Relaxed structures: Ibam SiS2(100) on R-3c RhF3(01-12)

1 cell of SiS2(100) on 2 of RhF3(01-12), with [001] along [01-1-1]; the film is strained by +1.9% and −3.9% in the plane and −0.9% along its normal. The learned potential PET-MAD placed the film on the substrate, for up to three pairs of terminations. DFT then relaxed up to 6 Å on each side of the interface, with the rest of the substrate held and the rest of the film rigid, and the same atoms of each slab alone.

The interface (84 F, 28 Rh, 28 S and 14 Si atoms), relaxed in r2SCAN+rVV10:
154
Lattice="0 5.3081 0 -9.6742 0 0 0 0 60.48" pbc="T T F"
F -5.711 2.93 7.657
F -0.874 2.93 7.657
F -8.956 1.021 8.686
F -4.119 1.021 8.686
F -8.189 3.679 8.697
F -3.352 3.679 8.697
Rh -4.934 2.705 9.349
Rh -0.097 2.705 9.349
Rh -7.36 0.04 9.352
Rh -2.523 0.04 9.352
F -6.534 1.742 9.971
F -1.697 1.742 9.971
F -5.718 4.407 9.958
F -0.881 4.407 9.958
F -8.874 2.485 11.155
F -4.037 2.485 11.155
F -8.113 5.141 11.156
F -3.275 5.141 11.156
F -5.63 0.551 12.32
F -0.792 0.551 12.32
F -6.456 3.203 12.324
F -1.618 3.203 12.324
Rh -9.671 2.254 12.937
Rh -4.833 2.254 12.937
Rh -7.252 4.909 12.931
Rh -2.415 4.909 12.931
F -8.047 1.304 13.551
F -3.21 1.304 13.551
F -8.883 3.958 13.551
F -4.046 3.958 13.551
F -5.673 2.025 14.716
F -0.836 2.025 14.716
F -6.42 4.679 14.716
F -1.583 4.679 14.716
F -8.883 0.093 15.882
F -4.046 0.093 15.882
F -8.047 2.747 15.882
F -3.21 2.747 15.882
Rh -4.837 1.8 16.498
Rh 0 1.8 16.498
Rh -7.256 4.454 16.498
Rh -2.418 4.454 16.498
F -6.464 0.854 17.113
F -1.627 0.854 17.113
F -5.629 3.508 17.113
F -0.791 3.508 17.113
F -8.838 1.575 18.279
F -4.001 1.575 18.279
F -8.091 4.229 18.279
F -3.254 4.229 18.279
F -6.464 2.296 19.445
F -1.627 2.296 19.445
F -5.629 4.951 19.445
F -0.791 4.951 19.445
Rh -4.837 1.35 20.06
Rh 0 1.35 20.06
Rh -7.256 4.004 20.06
Rh -2.418 4.004 20.06
F -8.047 0.404 20.675
F -3.21 0.404 20.675
F -8.883 3.058 20.675
F -4.046 3.058 20.675
F -5.673 1.125 21.841
F -0.836 1.125 21.841
F -6.42 3.779 21.841
F -1.583 3.779 21.841
F -8.047 1.846 23.007
F -3.21 1.846 23.007
F -8.883 4.5 23.007
F -4.046 4.5 23.007
Rh -4.837 0.9 23.622
Rh 0 0.9 23.622
Rh -7.256 3.554 23.622
Rh -2.418 3.554 23.622
F -5.629 2.608 24.238
F -0.791 2.608 24.238
F -6.464 5.262 24.238
F -1.627 5.262 24.238
F -8.838 0.675 25.404
F -4.001 0.675 25.404
F -8.091 3.329 25.404
F -3.254 3.329 25.404
F -6.464 1.396 26.569
F -1.627 1.396 26.569
F -5.629 4.05 26.569
F -0.791 4.05 26.569
Rh -4.838 0.446 27.181
Rh -0.01 0.451 27.175
Rh -7.26 3.103 27.174
Rh -2.419 3.099 27.202
F -4.045 2.147 27.807
F -8.894 2.167 27.766
F -8.046 4.814 27.768
F -3.224 4.802 27.811
F -5.663 0.193 28.947
F -0.852 0.246 28.937
F -6.387 2.864 28.937
F -1.607 2.868 29.002
F -7.996 0.981 30.019
F -8.81 3.623 30.033
F -3.167 0.983 30.193
F -3.96 3.602 30.198
Rh -9.569 0.009 30.691
Rh -4.78 0.002 30.739
Rh -7.207 2.667 30.682
Rh -2.352 2.66 30.882
F -5.652 1.669 31.377
F -0.672 1.707 31.417
F -6.352 4.303 31.378
F -1.49 4.363 31.381
F -8.642 5.033 32.332
F -3.997 5.156 32.466
S -3.317 2.556 33.067
S -1.062 5.234 34.065
Si -2.616 1.2 34.619
Si -2.619 3.942 34.597
S -4.125 5.222 35.362
S -2.024 2.581 36.097
S -6.105 2.546 36.58
S -8.399 5.199 36.594
Si -7.246 1.215 37.77
Si -7.247 3.876 37.771
S -8.417 2.545 38.936
S -6.077 5.199 38.946
S -3.635 2.536 39.351
S -1.321 5.189 39.35
Si -2.478 1.208 40.527
Si -2.478 3.863 40.528
S -1.325 2.536 41.707
S -3.632 5.19 41.707
S -6.158 2.535 42.115
S -8.472 5.19 42.115
Si -7.315 1.209 43.292
Si -7.315 3.862 43.292
S -8.469 2.536 44.471
S -6.162 5.19 44.472
S -3.635 2.536 44.88
S -1.321 5.189 44.879
Si -2.478 1.208 46.056
Si -2.478 3.863 46.057
S -1.325 2.536 47.237
S -3.632 5.19 47.236
S -6.161 2.538 47.607
S -8.475 5.191 47.612
Si -7.317 1.212 48.787
Si -7.315 3.865 48.787
S -8.459 2.538 49.979
S -6.17 5.193 49.975
S -3.655 2.542 50.447
S -1.317 5.197 50.436
Si -2.479 1.216 51.608
Si -2.48 3.871 51.607
S -1.314 2.544 52.778
S -3.635 5.197 52.789

The strained slab of Ibam SiS2(100) alone (28 S and 14 Si atoms), relaxed in r2SCAN+rVV10:
42
Lattice="0 5.3081 0 -9.6742 0 0 0 0 32" pbc="T T F"
S -3.619 2.525 6.51
S -1.309 5.179 6.516
Si -2.467 1.198 7.69
Si -2.467 3.852 7.69
S -1.3 2.525 8.863
S -3.638 5.179 8.857
S -6.156 2.528 9.32
S -8.449 5.182 9.319
Si -7.303 1.2 10.508
Si -7.303 3.855 10.508
S -8.461 2.527 11.688
S -6.146 5.181 11.689
S -3.625 2.522 12.058
S -1.31 5.175 12.057
Si -2.468 1.194 13.234
Si -2.468 3.849 13.235
S -1.315 2.522 14.415
S -3.622 5.176 14.414
S -6.147 2.521 14.822
S -8.462 5.176 14.822
Si -7.305 1.195 16
Si -7.305 3.848 15.999
S -8.459 2.522 17.179
S -6.152 5.176 17.179
S -3.625 2.522 17.587
S -1.31 5.175 17.587
Si -2.468 1.194 18.764
Si -2.468 3.849 18.764
S -1.315 2.522 19.944
S -3.622 5.176 19.943
S -6.151 2.525 20.315
S -8.465 5.178 20.32
Si -7.307 1.198 21.494
Si -7.305 3.851 21.495
S -8.449 2.524 22.686
S -6.16 5.179 22.682
S -1.307 5.184 23.143
S -3.644 2.529 23.155
Si -2.469 1.202 24.315
Si -2.47 3.857 24.314
S -1.304 2.53 25.485
S -3.625 5.184 25.497
